Relaxed structures from a DFT study of these cases:
- (2,4-dimethylpentadienyl)(ethylcyclopentadienyl)ruthenium adsorbed on a full inhibitor layer of butanal (bound by butanal → C4H7O* + ½ H2; 3.8 per nm²) on bare Ru(0001)
- the reaction Ru(EtCp)(dmpd) → C14H19Ru* + H* (by C-H scission; Ru(EtCp)(dmpd) = (2,4-dimethylpentadienyl)(ethylcyclopentadienyl)ruthenium) at a full inhibitor layer of butanal (bound by butanal → C4H7O* + ½ H2; 3.8 per nm²) on bare Ru(0001)
- the reaction [C4H7O]* + Ru(EtCp)(dmpd) → dmpd* + [C4H7O]Ru(EtCp)* (Ru(EtCp)(dmpd) = (2,4-dimethylpentadienyl)(ethylcyclopentadienyl)ruthenium) at a full inhibitor layer of butanal (bound by butanal → C4H7O* + ½ H2; 3.8 per nm²) on bare Ru(0001)
- (2,4-dimethylpentadienyl)(ethylcyclopentadienyl)ruthenium adsorbed on a full inhibitor layer of butanal (bound by butanal → C4H7O* + ½ H2; 3.8 per nm²), less one molecule per cell, on bare Ru(0001)
- the reaction Ru(EtCp)(dmpd) → C14H19Ru* + H* (by C-H scission; Ru(EtCp)(dmpd) = (2,4-dimethylpentadienyl)(ethylcyclopentadienyl)ruthenium) at a full inhibitor layer of butanal (bound by butanal → C4H7O* + ½ H2; 3.8 per nm²), less one molecule per cell, on bare Ru(0001)

They can include metastable forms and reference structures, such as a clean host or a free molecule. Learned potentials proposed many of the starting structures, and made any amorphous part.

A slab (C38H62O6Ru101), relaxed in r2SCAN+rVV10 with the first 50 atoms held:
207
Lattice="13.485 0 0 -6.7425 11.6784 0 0 0 30" pbc="T T F"
Ru 0 1.557 6
Ru 2.697 1.557 6
Ru 5.394 1.557 6
Ru 8.091 1.557 6
Ru 10.788 1.557 6
Ru -1.349 3.893 6
Ru 1.348 3.893 6
Ru 4.045 3.893 6
Ru 6.742 3.893 6
Ru 9.439 3.893 6
Ru -2.697 6.229 6
Ru 0 6.229 6
Ru 2.697 6.229 6
Ru 5.394 6.229 6
Ru 8.091 6.229 6
Ru -4.046 8.564 6
Ru -1.349 8.564 6
Ru 1.348 8.564 6
Ru 4.045 8.564 6
Ru 6.742 8.564 6
Ru -5.394 10.9 6
Ru -2.697 10.9 6
Ru 0 10.9 6
Ru 2.697 10.9 6
Ru 5.394 10.9 6
Ru 1.348 0.779 8.126
Ru 4.045 0.779 8.126
Ru 6.742 0.779 8.126
Ru 9.439 0.779 8.126
Ru 12.136 0.779 8.126
Ru 0 3.114 8.126
Ru 2.697 3.114 8.126
Ru 5.394 3.114 8.126
Ru 8.091 3.114 8.126
Ru 10.788 3.114 8.126
Ru -1.349 5.45 8.126
Ru 1.348 5.45 8.126
Ru 4.045 5.45 8.126
Ru 6.742 5.45 8.126
Ru 9.439 5.45 8.126
Ru -2.697 7.786 8.126
Ru 0 7.786 8.126
Ru 2.697 7.786 8.126
Ru 5.394 7.786 8.126
Ru 8.091 7.786 8.126
Ru -4.046 10.121 8.126
Ru -1.349 10.121 8.126
Ru 1.348 10.121 8.126
Ru 4.045 10.121 8.126
Ru 6.742 10.121 8.126
Ru 2.687 1.557 10.232
Ru 5.398 1.55 10.248
Ru 8.086 1.559 10.243
Ru 10.8 1.553 10.224
Ru 9.438 3.878 10.244
Ru 5.394 6.216 10.244
Ru 8.07 6.237 10.236
Ru -1.348 8.558 10.236
Ru 4.041 8.564 10.246
Ru -2.689 10.881 10.232
Ru -0.014 10.906 10.246
Ru 2.691 10.893 10.23
Ru 5.387 10.899 10.243
Ru -0.003 1.561 10.267
Ru -1.347 3.882 10.272
Ru 1.346 3.891 10.261
Ru 4.042 3.884 10.252
Ru 6.729 3.891 10.296
Ru -2.7 6.237 10.26
Ru 0.005 6.216 10.259
Ru 2.682 6.231 10.267
Ru -4.055 8.556 10.274
Ru 1.344 8.554 10.257
Ru 6.745 8.55 10.251
Ru -5.409 10.894 10.261
Ru 4.006 0.727 12.32
Ru 9.398 0.737 12.349
Ru 1.354 0.768 12.294
Ru 6.771 0.784 12.298
Ru 12.148 0.786 12.274
Ru 2.76 3.109 12.297
Ru 5.327 3.099 12.328
Ru 8.143 3.11 12.29
Ru 10.724 3.115 12.316
Ru -1.375 5.439 12.274
Ru 1.321 5.429 12.347
Ru 4.039 5.446 12.275
Ru 9.43 5.453 12.274
Ru 0.018 7.767 12.308
Ru 2.705 7.8 12.315
Ru 8.098 7.767 12.342
Ru -4.067 10.11 12.281
Ru -1.314 10.114 12.305
Ru 1.356 10.12 12.262
Ru 6.671 10.137 12.321
Ru 4.096 10.162 12.275
Ru -0.032 3.091 12.393
Ru 6.714 5.415 12.39
Ru -2.669 7.76 12.365
Ru 5.309 7.761 12.379
O 3.905 2.777 14.131
O 9.412 2.887 14.119
H 3.173 8.534 14.128
O 5.253 10.007 14.087
C 2.854 0.562 14.216
H 1.874 1.112 14.223
C 7.976 6.091 14.211
H -0.247 7.969 14.195
C -1.286 8.51 14.171
H -3.969 10.01 14.248
C 8.365 0.66 14.282
H 7.363 1.165 14.306
H 8.943 5.491 14.258
C 4.084 7.871 14.283
O -1.24 9.807 14.338
C 3.982 1.444 14.365
C 9.481 1.557 14.368
O 1.043 5.16 14.378
O 8.087 7.401 14.351
C 5.261 8.681 14.378
C 0.825 3.86 14.477
H -1.162 5.902 14.538
H 1.23 10.209 14.539
C -0.442 3.235 14.579
C 6.784 5.39 14.576
C -2.368 7.66 14.557
H 1.7 3.257 14.747
H -1.3 3.89 14.706
H 12.292 1.209 14.786
H 7.322 3.321 14.883
H 3.537 5.832 14.859
H 6.038 6.095 14.92
C -3.941 10.908 14.934
H 4.809 1.129 15.006
H 10.326 1.243 14.982
H -3.209 8.154 15.038
H 6.089 8.356 15.011
H -2.816 5.619 15.098
C -1.986 6.327 15.141
C 1.674 11.062 15.094
C -0.567 1.934 15.333
C 3.782 6.799 15.32
H -6.079 10.84 15.296
H 2.722 10.798 15.269
H 0.409 1.455 15.402
C 6.787 4.12 15.394
H 5.751 3.788 15.511
H -2.995 10.743 15.454
H 1.708 7.359 15.571
C -5.143 10.72 15.85
H 4.653 6.64 15.961
C 2.607 7.256 16.184
H -0.144 11.411 16.217
H -5.135 9.712 16.268
H 2.687 4.447 16.435
C 0.909 11.195 16.409
H 2.105 1.846 16.641
H 8.5 4.569 16.648
C -1.476 6.428 16.578
H -0.599 7.078 16.635
H 2.828 8.222 16.648
C -1.126 2.149 16.738
H 11.382 2.64 16.698
H -5.132 11.434 16.677
C 7.435 4.349 16.76
H 8.07 0.326 17.012
H -1.19 5.443 16.955
H 2.39 6.535 16.974
H 0.958 10.269 16.987
C 3.16 3.753 17.112
C 2.834 2.375 17.231
H -2.247 6.837 17.235
H 12.244 1.199 17.265
H -0.447 2.778 17.322
H 6.973 5.192 17.283
H 7.335 3.464 17.393
C 4.191 4.054 18.044
H 4.639 5.026 18.191
C 3.677 1.82 18.251
H 0.724 5.544 18.447
H 3.696 0.787 18.569
C 4.525 2.858 18.756
Ru 2.375 3.324 19.136
C 0.743 4.749 19.187
H 6.512 2.312 19.252
H -0.22 4.275 19.321
H 2.45 6.782 19.48
H 0.847 1.025 19.774
H -0.174 2.516 19.847
C 5.613 2.674 19.767
H 6.327 4.72 19.89
C 0.814 2.094 19.972
C 1.621 4.978 20.29
H 5.319 1.873 20.452
C 5.956 3.933 20.55
C 2.315 6.304 20.452
H 3.291 6.204 20.929
C 1.686 2.539 21.014
H 5.071 4.316 21.063
H 1.704 6.978 21.062
C 1.97 3.927 21.192
H 2.654 0.645 21.287
H 6.73 3.734 21.292
C 2.446 1.551 21.857
H 2.712 4.17 21.948
H 3.391 1.961 22.218
H 1.849 1.258 22.727

A slab (C38H62O6Ru101), relaxed in r2SCAN+rVV10 with the first 50 atoms held:
207
Lattice="13.485 0 0 -6.7425 11.6784 0 0 0 30" pbc="T T F"
Ru 0 1.557 6
Ru 2.697 1.557 6
Ru 5.394 1.557 6
Ru 8.091 1.557 6
Ru 10.788 1.557 6
Ru -1.349 3.893 6
Ru 1.348 3.893 6
Ru 4.045 3.893 6
Ru 6.742 3.893 6
Ru 9.439 3.893 6
Ru -2.697 6.229 6
Ru 0 6.229 6
Ru 2.697 6.229 6
Ru 5.394 6.229 6
Ru 8.091 6.229 6
Ru -4.046 8.564 6
Ru -1.349 8.564 6
Ru 1.348 8.564 6
Ru 4.045 8.564 6
Ru 6.742 8.564 6
Ru -5.394 10.9 6
Ru -2.697 10.9 6
Ru 0 10.9 6
Ru 2.697 10.9 6
Ru 5.394 10.9 6
Ru 1.348 0.779 8.126
Ru 4.045 0.779 8.126
Ru 6.742 0.779 8.126
Ru 9.439 0.779 8.126
Ru 12.136 0.779 8.126
Ru 0 3.114 8.126
Ru 2.697 3.114 8.126
Ru 5.394 3.114 8.126
Ru 8.091 3.114 8.126
Ru 10.788 3.114 8.126
Ru -1.349 5.45 8.126
Ru 1.348 5.45 8.126
Ru 4.045 5.45 8.126
Ru 6.742 5.45 8.126
Ru 9.439 5.45 8.126
Ru -2.697 7.786 8.126
Ru 0 7.786 8.126
Ru 2.697 7.786 8.126
Ru 5.394 7.786 8.126
Ru 8.091 7.786 8.126
Ru -4.046 10.121 8.126
Ru -1.349 10.121 8.126
Ru 1.348 10.121 8.126
Ru 4.045 10.121 8.126
Ru 6.742 10.121 8.126
Ru 2.687 1.557 10.231
Ru 5.398 1.55 10.248
Ru 8.086 1.558 10.243
Ru 10.8 1.553 10.223
Ru 9.438 3.878 10.244
Ru 5.394 6.216 10.244
Ru 8.07 6.237 10.235
Ru -1.348 8.558 10.236
Ru 4.041 8.564 10.245
Ru -2.689 10.882 10.232
Ru -0.013 10.906 10.246
Ru 2.69 10.892 10.23
Ru 5.387 10.899 10.243
Ru -0.003 1.561 10.267
Ru -1.348 3.882 10.271
Ru 1.347 3.891 10.26
Ru 4.043 3.884 10.252
Ru 6.729 3.892 10.296
Ru -2.7 6.237 10.26
Ru 0.005 6.216 10.259
Ru 2.682 6.231 10.266
Ru -4.054 8.556 10.274
Ru 1.344 8.554 10.256
Ru 6.745 8.55 10.251
Ru -5.408 10.894 10.26
Ru 4.005 0.728 12.321
Ru 9.398 0.736 12.349
Ru 1.354 0.768 12.294
Ru 6.771 0.784 12.298
Ru 12.149 0.786 12.274
Ru 2.76 3.11 12.296
Ru 5.328 3.1 12.328
Ru 8.143 3.11 12.289
Ru 10.725 3.116 12.316
Ru -1.374 5.439 12.273
Ru 1.32 5.43 12.345
Ru 4.039 5.446 12.275
Ru 9.431 5.453 12.274
Ru 0.018 7.767 12.308
Ru 2.705 7.801 12.315
Ru 8.099 7.768 12.342
Ru -4.067 10.111 12.282
Ru -1.314 10.115 12.304
Ru 1.355 10.12 12.262
Ru 6.67 10.138 12.321
Ru 4.095 10.163 12.275
Ru -0.033 3.091 12.393
Ru 6.714 5.415 12.39
Ru -2.668 7.759 12.366
Ru 5.309 7.761 12.378
O 3.903 2.779 14.132
O 9.411 2.887 14.119
H 3.173 8.534 14.126
O 5.255 10.006 14.086
C 2.852 0.565 14.217
H 1.871 1.114 14.223
C 7.978 6.09 14.21
H -0.252 7.973 14.201
C -1.289 8.516 14.176
H -3.975 10.013 14.247
C 8.364 0.66 14.283
H 7.361 1.164 14.304
H 8.945 5.491 14.257
O 8.086 7.401 14.35
C 4.084 7.871 14.281
O -1.241 9.813 14.337
C 3.979 1.446 14.367
C 9.479 1.558 14.368
O 1.036 5.161 14.373
C 5.261 8.68 14.377
C 0.817 3.861 14.471
C -0.452 3.24 14.576
C 6.786 5.39 14.576
H -1.15 5.925 14.601
C -2.374 7.669 14.561
H 1.22 10.213 14.553
H 1.69 3.257 14.742
H -1.308 3.899 14.702
H 12.274 1.218 14.79
H 7.323 3.319 14.885
H 3.541 5.83 14.852
H 6.04 6.094 14.921
C -3.944 10.91 14.933
H 4.806 1.13 15.007
H 10.322 1.244 14.983
H -3.218 8.17 15.03
H 6.089 8.354 15.01
H -2.817 5.627 15.107
C 1.672 11.066 15.101
C -1.997 6.345 15.17
C -0.581 1.941 15.334
C 3.781 6.797 15.316
H -6.082 10.846 15.298
H 2.721 10.798 15.268
H 0.394 1.457 15.4
C 6.791 4.121 15.396
H 5.755 3.79 15.517
H -2.998 10.744 15.453
H 1.704 7.348 15.562
C -5.146 10.722 15.85
H 4.651 6.64 15.959
C 2.602 7.249 16.176
H -0.134 11.431 16.238
H -5.14 9.713 16.266
H 2.683 4.439 16.41
C 0.92 11.21 16.421
H 8.51 4.565 16.643
C -1.545 6.475 16.624
H 2.819 8.215 16.643
H 2.028 1.859 16.664
C -1.135 2.164 16.74
H 11.372 2.653 16.699
H -0.681 7.14 16.706
H -5.131 11.434 16.679
C 7.444 4.353 16.76
H 8.09 0.344 17.015
H -1.261 5.501 17.029
H 2.387 6.526 16.965
H 0.97 10.289 17.005
C 3.142 3.741 17.092
C 2.778 2.375 17.236
H -2.348 6.884 17.244
H 12.238 1.217 17.273
H -0.457 2.799 17.318
H 6.99 5.202 17.278
H 7.34 3.472 17.399
C 4.192 4.027 18.009
H 4.669 4.987 18.136
C 3.616 1.813 18.256
H 0.751 5.605 18.408
H 3.607 0.785 18.592
C 4.498 2.834 18.735
Ru 2.364 3.367 19.129
H 6.476 2.244 19.218
C 0.762 4.826 19.166
H -0.209 4.376 19.322
H 2.509 6.835 19.399
C 5.591 2.633 19.738
H 0.793 1.118 19.836
H 6.357 4.662 19.833
H -0.194 2.632 19.884
C 0.785 2.192 20.01
C 1.656 5.063 20.255
H 5.285 1.847 20.434
C 2.378 6.377 20.381
C 5.971 3.892 20.504
H 3.359 6.266 20.846
C 1.676 2.641 21.033
H 5.1 4.302 21.019
H 1.791 7.074 20.987
H 6.745 3.682 21.243
C 1.993 4.025 21.176
H 2.596 0.728 21.343
C 2.422 1.656 21.892
H 2.749 4.269 21.918
H 3.384 2.048 22.226
H 1.832 1.402 22.778

A slab (C24H42O6Ru100), relaxed in r2SCAN+rVV10 with the first 50 atoms held:
172
Lattice="13.485 0 0 -6.7425 11.6784 0 0 0 25" pbc="T T F"
Ru 0 1.557 6
Ru 2.697 1.557 6
Ru 5.394 1.557 6
Ru 8.091 1.557 6
Ru 10.788 1.557 6
Ru -1.349 3.893 6
Ru 1.348 3.893 6
Ru 4.045 3.893 6
Ru 6.742 3.893 6
Ru 9.439 3.893 6
Ru -2.697 6.229 6
Ru 0 6.229 6
Ru 2.697 6.229 6
Ru 5.394 6.229 6
Ru 8.091 6.229 6
Ru -4.046 8.564 6
Ru -1.349 8.564 6
Ru 1.348 8.564 6
Ru 4.045 8.564 6
Ru 6.742 8.564 6
Ru -5.394 10.9 6
Ru -2.697 10.9 6
Ru 0 10.9 6
Ru 2.697 10.9 6
Ru 5.394 10.9 6
Ru 1.348 0.779 8.126
Ru 4.045 0.779 8.126
Ru 6.742 0.779 8.126
Ru 9.439 0.779 8.126
Ru 12.136 0.779 8.126
Ru 0 3.114 8.126
Ru 2.697 3.114 8.126
Ru 5.394 3.114 8.126
Ru 8.091 3.114 8.126
Ru 10.788 3.114 8.126
Ru -1.349 5.45 8.126
Ru 1.348 5.45 8.126
Ru 4.045 5.45 8.126
Ru 6.742 5.45 8.126
Ru 9.439 5.45 8.126
Ru -2.697 7.786 8.126
Ru 0 7.786 8.126
Ru 2.697 7.786 8.126
Ru 5.394 7.786 8.126
Ru 8.091 7.786 8.126
Ru -4.046 10.121 8.126
Ru -1.349 10.121 8.126
Ru 1.348 10.121 8.126
Ru 4.045 10.121 8.126
Ru 6.742 10.121 8.126
Ru 2.69 1.56 10.24
Ru 5.385 1.552 10.249
Ru 8.083 1.559 10.24
Ru 10.8 1.55 10.227
Ru 9.435 3.885 10.249
Ru -0.002 6.22 10.238
Ru 8.081 6.234 10.233
Ru -1.358 8.566 10.238
Ru 4.038 8.566 10.237
Ru 6.749 8.559 10.242
Ru -5.406 10.892 10.245
Ru -2.69 10.9 10.236
Ru -0.018 10.912 10.249
Ru 2.704 10.886 10.235
Ru -0.011 1.553 10.254
Ru -1.354 3.879 10.27
Ru 1.353 3.881 10.255
Ru 4.036 3.885 10.255
Ru 6.731 3.899 10.281
Ru -2.701 6.233 10.284
Ru 2.688 6.238 10.26
Ru 5.391 6.218 10.257
Ru -4.045 8.554 10.274
Ru 1.353 8.555 10.258
Ru 5.375 10.904 10.253
Ru 1.334 0.748 12.296
Ru 9.39 0.739 12.341
Ru 12.151 0.739 12.288
Ru 6.755 0.795 12.305
Ru 2.753 3.117 12.317
Ru 5.384 3.111 12.286
Ru 8.14 3.113 12.282
Ru 10.727 3.116 12.312
Ru -1.302 5.435 12.295
Ru 1.285 5.448 12.298
Ru 4.03 5.429 12.281
Ru 9.425 5.454 12.288
Ru -0.007 7.778 12.285
Ru 5.392 7.783 12.282
Ru 8.078 7.785 12.342
Ru -4.069 10.116 12.283
Ru -1.329 10.121 12.307
Ru 1.342 10.119 12.262
Ru 4.065 10.114 12.327
Ru 6.733 10.137 12.262
Ru 3.983 0.781 12.381
Ru -0.08 3.058 12.392
Ru 6.705 5.427 12.384
Ru -2.683 7.755 12.399
Ru 2.696 7.756 12.375
O 9.311 2.886 14.12
O 0.115 5.304 14.095
C 2.685 0.518 14.171
C 8.255 0.673 14.238
H 1.623 0.958 14.159
H 7.261 1.222 14.22
H 5.065 7.897 14.213
C -1.368 8.434 14.196
C 4.047 8.438 14.183
H -4.117 9.977 14.25
O 3.263 2.858 14.318
H 8.819 5.488 14.315
C 7.86 6.088 14.253
O 7.968 7.403 14.348
H -0.377 7.854 14.252
O -1.269 9.748 14.306
O 4.11 9.74 14.347
C 9.373 1.559 14.371
C 0.267 3.994 14.407
C 3.607 1.58 14.464
C -0.817 3.105 14.528
H -1.81 3.561 14.545
H 3.886 5.684 14.505
H 1.077 10.234 14.51
C 6.65 5.413 14.593
C 2.922 7.628 14.55
C -2.527 7.717 14.622
H 1.232 3.723 14.84
H 7.283 3.386 14.912
H -1.953 5.648 14.934
H 5.904 6.124 14.938
C -4.02 10.886 14.913
H 12.332 1.008 14.969
H 10.197 1.239 15.009
H 2.219 5.681 15.049
H 2.126 8.187 15.041
H -3.314 8.375 14.977
H 4.44 1.373 15.144
C 3.146 6.249 15.114
C 1.471 11.1 15.082
H 5.585 3.698 15.261
C 6.598 4.11 15.35
C -0.683 1.896 15.419
H -3.034 10.749 15.362
H -6.124 10.792 15.416
H 2.487 10.825 15.367
H 0.374 1.644 15.531
C -2.422 6.469 15.471
H -3.433 6.148 15.729
C -5.154 10.733 15.92
H -0.448 11.52 15.993
C 0.573 11.285 16.301
H -5.097 9.764 16.418
H -0.597 6.97 16.536
C 3.635 6.273 16.562
H 11.144 2.45 16.717
H 4.564 6.84 16.662
H -5.106 11.522 16.675
C 12.196 2.163 16.797
C 6.961 4.302 16.825
C -1.641 6.735 16.759
H 7.69 0.422 16.926
H 7.997 4.638 16.919
H 3.807 5.259 16.93
H 0.536 10.375 16.903
H 2.888 6.747 17.203
H -0.762 2.982 17.293
H 6.322 5.049 17.301
H -2.066 7.575 17.314
H 12.26 1.278 17.434
H 6.858 3.365 17.377
H -1.656 5.856 17.409

A slab (C38H62O6Ru101), relaxed in r2SCAN+rVV10 with the first 50 atoms held:
207
Lattice="13.485 0 0 -6.7425 11.6784 0 0 0 30" pbc="T T F"
Ru 0 1.557 6
Ru 2.697 1.557 6
Ru 5.394 1.557 6
Ru 8.091 1.557 6
Ru 10.788 1.557 6
Ru -1.349 3.893 6
Ru 1.348 3.893 6
Ru 4.045 3.893 6
Ru 6.742 3.893 6
Ru 9.439 3.893 6
Ru -2.697 6.229 6
Ru 0 6.229 6
Ru 2.697 6.229 6
Ru 5.394 6.229 6
Ru 8.091 6.229 6
Ru -4.046 8.564 6
Ru -1.349 8.564 6
Ru 1.348 8.564 6
Ru 4.045 8.564 6
Ru 6.742 8.564 6
Ru -5.394 10.9 6
Ru -2.697 10.9 6
Ru 0 10.9 6
Ru 2.697 10.9 6
Ru 5.394 10.9 6
Ru 1.348 0.779 8.126
Ru 4.045 0.779 8.126
Ru 6.742 0.779 8.126
Ru 9.439 0.779 8.126
Ru 12.136 0.779 8.126
Ru 0 3.114 8.126
Ru 2.697 3.114 8.126
Ru 5.394 3.114 8.126
Ru 8.091 3.114 8.126
Ru 10.788 3.114 8.126
Ru -1.349 5.45 8.126
Ru 1.348 5.45 8.126
Ru 4.045 5.45 8.126
Ru 6.742 5.45 8.126
Ru 9.439 5.45 8.126
Ru -2.697 7.786 8.126
Ru 0 7.786 8.126
Ru 2.697 7.786 8.126
Ru 5.394 7.786 8.126
Ru 8.091 7.786 8.126
Ru -4.046 10.121 8.126
Ru -1.349 10.121 8.126
Ru 1.348 10.121 8.126
Ru 4.045 10.121 8.126
Ru 6.742 10.121 8.126
Ru 2.683 1.556 10.246
Ru 5.399 1.558 10.241
Ru 8.086 1.559 10.242
Ru 1.336 3.874 10.247
Ru 4.043 3.881 10.233
Ru 9.438 3.882 10.249
Ru -0.007 6.218 10.221
Ru 2.688 6.231 10.24
Ru 8.08 6.237 10.24
Ru -1.36 8.564 10.228
Ru 1.35 8.555 10.236
Ru 4.043 8.568 10.217
Ru -2.698 10.894 10.237
Ru -0.022 10.912 10.246
Ru 2.705 10.893 10.225
Ru -0.008 1.55 10.266
Ru 10.804 1.547 10.251
Ru -1.349 3.872 10.278
Ru 6.728 3.898 10.286
Ru -2.702 6.234 10.274
Ru 5.402 6.225 10.261
Ru -4.051 8.564 10.273
Ru 6.749 8.56 10.264
Ru -5.399 10.888 10.263
Ru 5.394 10.891 10.262
Ru 1.34 10.124 12.242
Ru 12.123 0.732 12.312
Ru 1.372 0.788 12.29
Ru 6.764 0.781 12.293
Ru 2.745 3.127 12.276
Ru 5.317 3.119 12.31
Ru 8.137 3.115 12.275
Ru 10.717 3.113 12.318
Ru -1.303 5.444 12.287
Ru 1.278 5.445 12.263
Ru 4.039 5.445 12.256
Ru 9.431 5.45 12.282
Ru 2.669 7.714 12.348
Ru -0.002 7.776 12.261
Ru 5.339 7.768 12.315
Ru -4.058 10.12 12.288
Ru -1.327 10.119 12.287
Ru 4 10.093 12.287
Ru 9.378 0.741 12.361
Ru 3.984 0.76 12.358
Ru 6.721 5.416 12.407
Ru -2.677 7.773 12.389
Ru 8.134 7.763 12.377
Ru 6.727 10.218 12.424
Ru -0.085 3.052 12.456
H 6.653 8.666 13.233
O 9.312 2.931 14.107
O 3.964 3.057 14.085
O 0.137 5.404 14.05
C 3.817 8.314 14.148
H 7.265 1.29 14.209
C 7.983 5.973 14.235
H -0.347 7.819 14.241
C -1.298 8.451 14.168
O 3.669 9.624 14.216
C 8.243 0.726 14.278
H 8.917 5.321 14.275
H 4.895 7.926 14.252
O -1.122 9.758 14.273
H 12.42 0.184 14.422
C 3.077 0.816 14.361
H 2.082 1.309 14.39
C 9.368 1.607 14.374
C 4.15 1.745 14.352
C 0.272 4.089 14.365
H 4.094 5.656 14.363
O 8.16 7.273 14.359
H -1.808 3.759 14.516
C 2.808 7.383 14.531
C 6.444 11.054 14.484
C -0.843 3.252 14.586
C 6.75 5.372 14.629
C -2.497 7.812 14.604
H 2.391 5.303 14.675
H 1.016 10.335 14.721
H -6.088 11.55 14.677
H -4.168 10.47 14.836
H 5.054 1.511 14.916
H 7.223 3.298 14.933
H 1.207 3.83 14.87
C 3.193 5.986 14.937
H -3.245 8.53 14.934
H 10.195 1.301 15.017
H 6.074 6.144 15
H 1.935 7.803 15.028
H -1.871 5.792 15.061
H -2.503 10.892 15.126
C 1.426 11.224 15.218
C -3.517 11.273 15.22
H 5.607 3.776 15.423
C 6.652 4.09 15.416
C -2.418 6.613 15.52
H 2.433 10.954 15.528
H 8.002 9.272 15.618
H -3.429 6.262 15.727
C 6.072 10.176 15.657
H 12.029 1.549 15.811
C -0.759 2.387 15.822
H 0.24 1.948 15.922
H 6.263 0.056 16.128
C 7.042 9.25 16.117
H 4.345 11.299 16.185
C 3.529 5.79 16.414
C 4.853 10.362 16.411
C 0.553 11.539 16.429
H 4.137 9.558 16.522
H 3.645 4.726 16.633
H 4.452 6.299 16.691
H -0.668 7.191 16.668
C -3.841 11.555 16.677
H 1.862 0.18 16.805
C -1.731 6.999 16.834
H -2.089 3.707 16.909
C 7.149 4.259 16.852
H 8.222 4.472 16.868
H 7.672 0.74 16.961
C -1.076 3.304 17.008
H -0.39 4.154 17.029
H 2.723 6.183 17.04
H 3.551 0.669 17.062
H 0.539 10.698 17.126
H 8.334 6.772 17.227
H -2.169 7.907 17.258
C 6.949 8.405 17.26
H -3.691 10.661 17.287
H 6.979 3.346 17.427
H 6.634 5.079 17.359
H 4.78 8.134 17.431
H -4.398 8.338 17.53
H -1.821 6.203 17.576
C 8.204 7.731 17.736
Ru 6.305 10.333 17.938
H -1.009 2.791 17.965
C 5.711 8.285 17.959
H 0.712 1.454 18.25
H 3.105 10.081 18.597
H 11.57 1.064 18.697
C 0.277 0.638 18.805
H 8.156 7.533 18.808
H 5.757 7.761 18.912
C 12.375 0.441 19.057
H 2.791 11.656 19.322
H -4.679 11.125 19.427
C -5.75 11.256 19.425
C 2.966 10.602 19.545
C 5.462 10.94 19.843
H 2.069 10.216 20.032
C 6.783 10.406 20.056
C 4.19 10.418 20.435
H 7.004 9.511 20.62
H 4.323 9.356 20.662
H 4.02 10.917 21.398
